Relaxed structures from a DFT study of HCl adsorbed on a free monolayer of MoSe2

They can include metastable forms and reference structures, such as a clean host or a free molecule. Learned potentials proposed many of the starting structures, and made any amorphous part.

A slab (ClHMo16Se32), relaxed in r2SCAN+rVV10 with the first atom held:
50
Lattice="13.2216 0 0 -6.6108 11.4502 0 0 0 20" pbc="T T F"
Se 1.653 0.954 5
Se 4.958 0.954 5
Se 8.262 0.954 5
Se 11.569 0.954 5.005
Se 0.001 3.816 5
Se 3.306 3.816 5
Se 6.61 3.816 5.001
Se 9.915 3.817 5
Se -1.653 6.679 5
Se 1.653 6.678 5
Se 4.958 6.678 5.001
Se 8.263 6.678 5.001
Se -3.306 9.541 5.001
Se 0 9.541 5.001
Se 3.305 9.54 5
Se 6.611 9.54 5
Mo 0.004 1.91 6.658
Mo 3.305 1.908 6.657
Mo 6.61 1.908 6.657
Mo 9.911 1.911 6.657
Mo -1.653 4.769 6.656
Mo 1.653 4.77 6.656
Mo 4.958 4.77 6.658
Mo 8.263 4.77 6.658
Mo -3.306 7.633 6.657
Mo 0 7.633 6.657
Mo 3.305 7.632 6.657
Mo 6.611 7.633 6.658
Mo -4.959 10.496 6.656
Mo -1.653 10.496 6.657
Mo 1.653 10.496 6.657
Mo 4.958 10.49 6.657
Se 1.656 0.953 8.315
Se 4.957 0.954 8.314
Se 8.261 0.954 8.314
Se 11.566 0.952 8.304
Se 0.001 3.82 8.314
Se 3.305 3.816 8.314
Se 6.61 3.816 8.314
Se 9.916 3.818 8.315
Se -1.653 6.678 8.313
Se 1.652 6.678 8.314
Se 4.958 6.678 8.314
Se 8.264 6.679 8.314
Se -3.306 9.541 8.313
Se 0 9.541 8.313
Se 3.304 9.539 8.314
Se 6.612 9.54 8.315
H 12.363 1.435 10.667
Cl -0.201 1.828 11.704

A slab (ClHMo16Se32), relaxed in r2SCAN+rVV10 with the first atom held:
50
Lattice="13.2216 0 0 -6.6108 11.4502 0 0 0 20" pbc="T T F"
Se 1.653 0.954 5
Se 4.96 0.953 4.999
Se 8.265 0.953 4.999
Se 11.572 0.954 5
Se 0.002 3.814 5
Se 3.307 3.816 5
Se 6.612 3.816 5
Se 9.917 3.816 5
Se -1.651 6.679 4.999
Se 1.654 6.678 5
Se 4.96 6.678 5
Se 8.264 6.678 5
Se -3.304 9.541 4.999
Se 0.002 9.541 4.999
Se 3.307 9.541 5
Se 6.612 9.541 4.999
Mo 0.002 1.907 6.66
Mo 3.307 1.908 6.655
Mo 6.612 1.907 6.656
Mo 9.918 1.907 6.655
Mo -1.651 4.77 6.655
Mo 1.654 4.77 6.656
Mo 4.959 4.77 6.657
Mo 8.265 4.77 6.657
Mo -3.304 7.633 6.656
Mo 0.002 7.633 6.656
Mo 3.307 7.632 6.656
Mo 6.612 7.633 6.656
Mo -4.957 10.495 6.655
Mo -1.651 10.495 6.656
Mo 1.654 10.495 6.656
Mo 4.96 10.495 6.656
Se 1.657 0.952 8.312
Se 4.959 0.953 8.312
Se 8.265 0.953 8.312
Se 11.569 0.953 8.313
Se 0.001 3.818 8.313
Se 3.306 3.815 8.313
Se 6.612 3.816 8.313
Se 9.919 3.815 8.312
Se -1.651 6.678 8.312
Se 1.654 6.678 8.313
Se 4.96 6.678 8.313
Se 8.265 6.679 8.312
Se -3.304 9.541 8.312
Se 0.001 9.541 8.312
Se 3.307 9.541 8.313
Se 6.613 9.542 8.313
Cl 0.14 1.825 11.663
H -0.964 2.47 11.714

A slab (ClHMo16Se32), relaxed in r2SCAN+rVV10 with the first atom held:
50
Lattice="13.2216 0 0 -6.6108 11.4502 0 0 0 20" pbc="T T F"
Se 1.653 0.954 5
Se 4.958 0.955 5.002
Se 8.263 0.954 5.003
Se 11.569 0.954 5.002
Se 0 3.817 5.006
Se 3.306 3.817 5
Se 6.611 3.817 5.001
Se 9.915 3.817 5.001
Se -1.654 6.681 5.001
Se 1.653 6.68 5.002
Se 4.957 6.68 5.001
Se 8.263 6.68 5.002
Se -3.305 9.542 5.001
Se 0 9.542 5.003
Se 3.305 9.542 5.003
Se 6.61 9.542 5.001
Mo 0.001 1.903 6.658
Mo 3.304 1.909 6.658
Mo 6.61 1.909 6.658
Mo 9.917 1.909 6.659
Mo -1.659 4.774 6.658
Mo 1.658 4.773 6.658
Mo 4.958 4.771 6.657
Mo 8.262 4.771 6.658
Mo -3.306 7.635 6.658
Mo 0 7.633 6.659
Mo 3.305 7.634 6.659
Mo 6.61 7.634 6.658
Mo -4.958 10.496 6.657
Mo -1.653 10.496 6.659
Mo 1.653 10.496 6.659
Mo 4.958 10.496 6.659
Se 1.654 0.951 8.315
Se 4.957 0.955 8.316
Se 8.263 0.955 8.315
Se 11.569 0.953 8.316
Se -0.002 3.818 8.304
Se 3.309 3.817 8.315
Se 6.61 3.817 8.315
Se 9.913 3.818 8.315
Se -1.655 6.682 8.315
Se 1.654 6.68 8.316
Se 4.958 6.679 8.315
Se 8.262 6.68 8.314
Se -3.306 9.543 8.315
Se -0.001 9.542 8.315
Se 3.305 9.542 8.316
Se 6.611 9.542 8.315
H 0.759 3.386 10.684
Cl 1.429 3.006 11.718

A slab (ClHMo16Se32), relaxed in r2SCAN+rVV10 with the first atom held:
50
Lattice="13.2216 0 0 -6.6108 11.4502 0 0 0 20" pbc="T T F"
Se 1.653 0.954 5
Se 4.959 0.954 4.998
Se 8.264 0.953 4.998
Se 11.571 0.954 4.999
Se 0.001 3.815 4.998
Se 3.306 3.816 4.998
Se 6.611 3.816 4.998
Se 9.917 3.816 4.998
Se -1.652 6.679 4.997
Se 1.654 6.679 4.998
Se 4.959 6.679 4.999
Se 8.264 6.679 4.999
Se -3.304 9.541 4.998
Se 0.001 9.541 4.998
Se 3.306 9.541 4.998
Se 6.611 9.541 4.998
Mo 0 1.908 6.658
Mo 3.307 1.908 6.654
Mo 6.612 1.908 6.654
Mo 9.917 1.908 6.654
Mo -1.652 4.771 6.653
Mo 1.653 4.77 6.654
Mo 4.958 4.77 6.655
Mo 8.264 4.77 6.654
Mo -3.304 7.633 6.654
Mo 0.001 7.633 6.654
Mo 3.306 7.633 6.655
Mo 6.612 7.633 6.655
Mo -4.957 10.494 6.654
Mo -1.652 10.495 6.654
Mo 1.654 10.495 6.654
Mo 4.959 10.496 6.654
Se 1.656 0.952 8.309
Se 4.959 0.954 8.311
Se 8.265 0.954 8.31
Se 11.568 0.953 8.312
Se 0 3.819 8.311
Se 3.305 3.816 8.312
Se 6.612 3.816 8.311
Se 9.918 3.816 8.31
Se -1.652 6.678 8.31
Se 1.653 6.678 8.311
Se 4.959 6.679 8.311
Se 8.264 6.679 8.311
Se -3.304 9.541 8.311
Se 0.001 9.541 8.31
Se 3.306 9.541 8.311
Se 6.612 9.542 8.312
Cl 0.31 1.757 11.553
H -0.509 2.32 12.361
